Relaxed surfaces of LaNi9Si2 (I41/amd)

Miller indices refer to the conventional cell with roughly a = 9.9 Å, c = 6.2 Å. A slab's termination, or an adsorbate's site, needn't be the most stable one. Unless it was free, the lattice is the bulk crystal's, which may come from another functional.

A (100) slab (4 La, 36 Ni and 8 Si atoms), relaxed in r2SCAN with the first 28 atoms held:
48
Lattice="6.1849 0 0 0 9.7722 0 0 0 24.187" pbc="T T F"
Ni 1.863 0.432 6.686
Ni 1.863 4.454 6.686
Ni 4.322 5.318 6.686
Ni 4.322 9.341 6.686
Ni 5.787 1.241 7.412
Ni 5.787 3.645 7.412
Ni 0.398 6.127 7.412
Ni 0.398 8.531 7.412
Si 1.556 2.443 7.779
Si 4.629 7.329 7.779
Ni 3.47 1.227 8.229
Ni 3.47 3.659 8.229
Ni 2.715 6.113 8.229
Ni 2.715 8.545 8.229
Ni 1.176 0.451 9.006
Ni 1.176 4.435 9.006
Ni 5.009 5.337 9.006
Ni 5.009 9.321 9.006
Si 3.092 0 10.231
Ni 2.319 2.443 10.231
La 5.412 2.443 10.231
Si 3.092 4.886 10.231
La 0.773 7.329 10.231
Ni 3.866 7.329 10.231
Ni 1.176 0.451 11.456
Ni 1.176 4.435 11.456
Ni 5.009 5.337 11.456
Ni 5.009 9.321 11.456
Ni 3.455 1.217 12.249
Ni 3.455 3.669 12.249
Ni 2.73 6.103 12.249
Ni 2.73 8.556 12.249
Si 1.544 2.443 12.629
Si 4.641 7.329 12.629
Ni 5.775 1.222 13.086
Ni 5.775 3.664 13.086
Ni 0.41 6.108 13.086
Ni 0.41 8.55 13.086
Ni 1.927 0.454 13.939
Ni 1.927 4.432 13.939
Ni 4.258 5.341 13.939
Ni 4.258 9.318 13.939
Ni 0.685 2.443 14.88
Ni 5.5 7.329 14.88
Si 0 0 15.035
La 3.813 2.443 15.037
Si 0 4.886 15.035
La 2.372 7.329 15.037

A (100) slab (4 La, 36 Ni and 8 Si atoms), relaxed in r2SCAN with the first 30 atoms held:
48
Lattice="6.1849 0 0 0 9.7722 0 0 0 24.187" pbc="T T F"
Si 0 0 6.651
La 3.819 2.443 6.651
Si 0 4.886 6.651
La 2.366 7.329 6.651
Ni 0.68 2.443 6.793
Ni 5.505 7.329 6.793
Ni 1.932 0.453 7.754
Ni 1.932 4.433 7.754
Ni 4.253 5.339 7.754
Ni 4.253 9.319 7.754
Ni 5.775 1.221 8.6
Ni 5.775 3.665 8.6
Ni 0.41 6.107 8.6
Ni 0.41 8.551 8.6
Si 1.546 2.443 9.013
Si 4.639 7.329 9.013
Ni 3.463 1.218 9.464
Ni 3.463 3.668 9.464
Ni 2.722 6.104 9.464
Ni 2.722 8.554 9.464
Ni 1.176 0.451 10.231
Ni 1.176 4.435 10.231
Ni 5.009 5.337 10.231
Ni 5.009 9.321 10.231
Si 3.092 0 11.456
Ni 2.319 2.443 11.456
La 5.412 2.443 11.456
Si 3.092 4.886 11.456
La 0.773 7.329 11.456
Ni 3.866 7.329 11.456
Ni 1.174 0.453 12.659
Ni 1.174 4.433 12.659
Ni 5.011 5.34 12.659
Ni 5.011 9.319 12.659
Ni 3.472 1.226 13.451
Ni 3.472 3.66 13.451
Ni 2.713 6.112 13.451
Ni 2.713 8.546 13.451
Si 1.558 2.443 13.897
Si 4.627 7.329 13.897
Ni 5.789 1.24 14.259
Ni 5.789 3.646 14.259
Ni 0.395 6.126 14.259
Ni 0.395 8.532 14.259
Ni 1.859 0.431 14.988
Ni 1.859 4.455 14.988
Ni 4.326 5.317 14.988
Ni 4.326 9.341 14.988

A (100) slab with CO2H added as an adsorbate (1 C, 1 H, 4 La, 36 Ni, 2 O and 8 Si atoms), relaxed in r2SCAN with the first 28 atoms held:
52
Lattice="6.1849 0 0 0 9.7722 0 0 0 24.187" pbc="T T F"
Ni 1.863 0.432 6.686
Ni 1.863 4.454 6.686
Ni 4.322 5.318 6.686
Ni 4.322 9.341 6.686
Ni 5.787 1.241 7.412
Ni 5.787 3.645 7.412
Ni 0.398 6.127 7.412
Ni 0.398 8.531 7.412
Si 1.556 2.443 7.779
Si 4.629 7.329 7.779
Ni 3.47 1.227 8.229
Ni 3.47 3.659 8.229
Ni 2.715 6.113 8.229
Ni 2.715 8.545 8.229
Ni 1.176 0.451 9.006
Ni 1.176 4.435 9.006
Ni 5.009 5.337 9.006
Ni 5.009 9.321 9.006
Si 3.092 0 10.231
Ni 2.319 2.443 10.231
La 5.412 2.443 10.231
Si 3.092 4.886 10.231
La 0.773 7.329 10.231
Ni 3.866 7.329 10.231
Ni 1.176 0.451 11.456
Ni 1.176 4.435 11.456
Ni 5.009 5.337 11.456
Ni 5.009 9.321 11.456
Ni 3.451 1.217 12.238
Ni 3.451 3.669 12.238
Ni 2.726 6.109 12.26
Ni 2.726 8.549 12.26
Si 1.544 2.443 12.632
Si 4.644 7.329 12.669
Ni 5.769 1.229 13.067
Ni 5.769 3.657 13.067
Ni 0.401 6.119 13.101
Ni 0.401 8.539 13.101
Ni 1.933 0.443 13.934
Ni 1.933 4.443 13.934
Ni 4.259 5.325 13.918
Ni 4.259 9.333 13.918
Ni 0.676 2.443 14.879
Si 0.002 0.04 15.004
La 3.795 2.443 15.037
Si 0.002 4.846 15.004
Ni 5.553 7.329 15.019
La 2.434 7.329 15.256
C 5.062 7.329 16.814
O 3.89 7.329 17.272
O 6.051 7.329 17.751
H 5.624 7.329 18.627

A (100) slab with CO2H added as an adsorbate (1 C, 1 H, 4 La, 36 Ni, 2 O and 8 Si atoms), relaxed in r2SCAN with the first 30 atoms held:
52
Lattice="6.1849 0 0 0 9.7722 0 0 0 24.187" pbc="T T F"
Si 0 0 6.651
La 3.819 2.443 6.651
Si 0 4.886 6.651
La 2.366 7.329 6.651
Ni 0.68 2.443 6.793
Ni 5.505 7.329 6.793
Ni 1.932 0.453 7.754
Ni 1.932 4.433 7.754
Ni 4.253 5.339 7.754
Ni 4.253 9.319 7.754
Ni 5.775 1.221 8.6
Ni 5.775 3.665 8.6
Ni 0.41 6.107 8.6
Ni 0.41 8.551 8.6
Si 1.546 2.443 9.013
Si 4.639 7.329 9.013
Ni 3.463 1.218 9.464
Ni 3.463 3.668 9.464
Ni 2.722 6.104 9.464
Ni 2.722 8.554 9.464
Ni 1.176 0.451 10.231
Ni 1.176 4.435 10.231
Ni 5.009 5.337 10.231
Ni 5.009 9.321 10.231
Si 3.092 0 11.456
Ni 2.319 2.443 11.456
La 5.412 2.443 11.456
Si 3.092 4.886 11.456
La 0.773 7.329 11.456
Ni 3.866 7.329 11.456
Ni 1.18 0.467 12.704
Ni 1.174 4.438 12.658
Ni 5.015 5.334 12.657
Ni 5.023 9.302 12.675
Ni 3.472 1.242 13.409
Ni 2.704 8.53 13.43
Ni 3.473 3.665 13.455
Ni 2.718 6.107 13.452
Si 1.559 2.453 13.888
Si 4.63 7.312 13.887
Ni 5.789 1.253 14.277
Ni 5.795 3.653 14.261
Ni 0.401 6.131 14.257
Ni 0.371 8.544 14.287
Ni 1.86 4.454 14.991
Ni 4.329 5.32 14.993
Ni 4.302 9.371 14.995
Ni 1.859 0.454 15.056
C 3.678 9.713 16.69
O 2.5 0.337 16.854
H 5.29 9.308 17.548
O 4.397 9.581 17.804

A (100) slab with CO2H added as an adsorbate (1 C, 1 H, 4 La, 36 Ni, 2 O and 8 Si atoms), relaxed in r2SCAN with the first 28 atoms held:
52
Lattice="6.1849 0 0 0 9.7722 0 0 0 24.187" pbc="T T F"
Ni 1.863 0.432 6.686
Ni 1.863 4.454 6.686
Ni 4.322 5.318 6.686
Ni 4.322 9.341 6.686
Ni 5.787 1.241 7.412
Ni 5.787 3.645 7.412
Ni 0.398 6.127 7.412
Ni 0.398 8.531 7.412
Si 1.556 2.443 7.779
Si 4.629 7.329 7.779
Ni 3.47 1.227 8.229
Ni 3.47 3.659 8.229
Ni 2.715 6.113 8.229
Ni 2.715 8.545 8.229
Ni 1.176 0.451 9.006
Ni 1.176 4.435 9.006
Ni 5.009 5.337 9.006
Ni 5.009 9.321 9.006
Si 3.092 0 10.231
Ni 2.319 2.443 10.231
La 5.412 2.443 10.231
Si 3.092 4.886 10.231
La 0.773 7.329 10.231
Ni 3.866 7.329 10.231
Ni 1.176 0.451 11.456
Ni 1.176 4.435 11.456
Ni 5.009 5.337 11.456
Ni 5.009 9.321 11.456
Ni 3.459 3.66 12.237
Ni 2.726 6.112 12.237
Ni 3.459 1.212 12.256
Ni 2.726 8.56 12.256
Si 1.551 2.43 12.633
Si 4.634 7.342 12.634
Ni 5.762 1.22 13.087
Ni 5.763 3.648 13.069
Ni 0.422 6.124 13.068
Ni 0.423 8.552 13.087
Ni 1.919 4.429 13.892
Ni 4.267 5.343 13.892
Ni 1.933 0.458 13.951
Ni 4.252 9.314 13.951
Ni 0.663 2.45 14.857
Ni 5.522 7.322 14.858
Si 0 0 15.019
Si 0.001 4.886 14.988
La 3.746 2.572 15.244
La 2.438 7.199 15.244
O 3.365 3.797 17.297
O 2.819 5.973 17.296
C 3.095 4.886 17.86
H 3.097 4.887 18.963

A (100) slab with CO2H added as an adsorbate (1 C, 1 H, 4 La, 36 Ni, 2 O and 8 Si atoms), relaxed in r2SCAN with the first 28 atoms held:
52
Lattice="6.1849 0 0 0 9.7722 0 0 0 24.187" pbc="T T F"
Ni 1.863 0.432 6.686
Ni 1.863 4.454 6.686
Ni 4.322 5.318 6.686
Ni 4.322 9.341 6.686
Ni 5.787 1.241 7.412
Ni 5.787 3.645 7.412
Ni 0.398 6.127 7.412
Ni 0.398 8.531 7.412
Si 1.556 2.443 7.779
Si 4.629 7.329 7.779
Ni 3.47 1.227 8.229
Ni 3.47 3.659 8.229
Ni 2.715 6.113 8.229
Ni 2.715 8.545 8.229
Ni 1.176 0.451 9.006
Ni 1.176 4.435 9.006
Ni 5.009 5.337 9.006
Ni 5.009 9.321 9.006
Si 3.092 0 10.231
Ni 2.319 2.443 10.231
La 5.412 2.443 10.231
Si 3.092 4.886 10.231
La 0.773 7.329 10.231
Ni 3.866 7.329 10.231
Ni 1.176 0.451 11.456
Ni 1.176 4.435 11.456
Ni 5.009 5.337 11.456
Ni 5.009 9.321 11.456
Ni 3.45 1.219 12.23
Ni 3.45 3.667 12.23
Ni 2.724 6.11 12.265
Ni 2.724 8.548 12.265
Si 1.544 2.443 12.629
Si 4.638 7.329 12.664
Ni 5.759 1.237 13.041
Ni 5.759 3.649 13.041
Ni 0.399 6.118 13.124
Ni 0.399 8.54 13.124
Ni 1.935 0.446 13.927
Ni 1.935 4.44 13.927
Ni 4.25 5.307 13.926
Ni 4.25 9.352 13.926
Ni 0.671 2.443 14.864
Ni 5.437 7.329 14.918
Si 6.176 0.109 14.984
La 3.774 2.443 15.038
Si 6.176 4.778 14.984
La 2.415 7.329 15.305
O 4.866 7.329 16.838
O 0.875 7.329 17.298
C 5.851 7.329 17.631
H 5.612 7.329 18.705
